Relaxed crystal structures

FeNi2Ir (P4/mmm), relaxed in PBE:
{"group": "P4/mmm", "cell": {"a": 3.624, "c": 3.712}, "sites": [["Fe", "1a", 0, 0, 0], ["Ir", "1c", 0.5, 0.5, 0], ["Ni", "2e", 0, 0.5, 0.5]]}

FeNiPt2 (I4/mmm), relaxed in r2SCAN:
{"group": "I4/mmm", "cell": {"a": 3.862, "c": 7.248}, "sites": [["Fe", "2a", 0, 0, 0], ["Ni", "2b", 0, 0, 0.5], ["Pt", "4d", 0, 0.5, 0.25]]}

Fe2NiPt (P4/mmm), relaxed in PBE:
{"group": "P4/mmm", "cell": {"a": 3.691, "c": 3.734}, "sites": [["Ni", "1a", 0, 0, 0], ["Pt", "1c", 0.5, 0.5, 0], ["Fe", "2e", 0, 0.5, 0.5]]}

Fe2NiPt (I-4m2), relaxed in PBE:
{"group": "I-4m2", "cell": {"a": 3.707, "c": 7.434}, "sites": [["Pt", "2a", 0, 0, 0], ["Fe", "2b", 0, 0, 0.5], ["Fe", "2c", 0, 0.5, 0.25], ["Ni", "2d", 0, 0.5, 0.75]]}

Fe2NiIr (P4/mmm), relaxed in r2SCAN:
{"group": "P4/mmm", "cell": {"a": 3.847, "c": 3.401}, "sites": [["Ni", "1a", 0, 0, 0], ["Ir", "1c", 0.5, 0.5, 0], ["Fe", "2e", 0, 0.5, 0.5]]}

Fe2NiPtN (P4/mmm), relaxed in PBE:
{"group": "P4/mmm", "cell": {"a": 3.847, "c": 3.837}, "sites": [["Pt", "1a", 0, 0, 0], ["Ni", "1c", 0.5, 0.5, 0], ["Fe", "2e", 0, 0.5, 0.5], ["N", "1d", 0.5, 0.5, 0.5]]}

FeNi2Pt (I-4m2), relaxed in PBE:
{"group": "I-4m2", "cell": {"a": 3.687, "c": 7.341}, "sites": [["Pt", "2a", 0, 0, 0], ["Ni", "2b", 0, 0, 0.5], ["Ni", "2c", 0, 0.5, 0.25], ["Fe", "2d", 0, 0.5, 0.75]]}

FeNiPdPt (P42/mmc), relaxed in r2SCAN:
{"group": "P4_2/mmc", "cell": {"a": 3.85, "c": 7.227}, "sites": [["Pt", "2c", 0, 0.5, 0], ["Pd", "2d", 0, 0.5, 0.5], ["Fe", "2e", 0, 0, 0.25], ["Ni", "2f", 0.5, 0.5, 0.25]]}
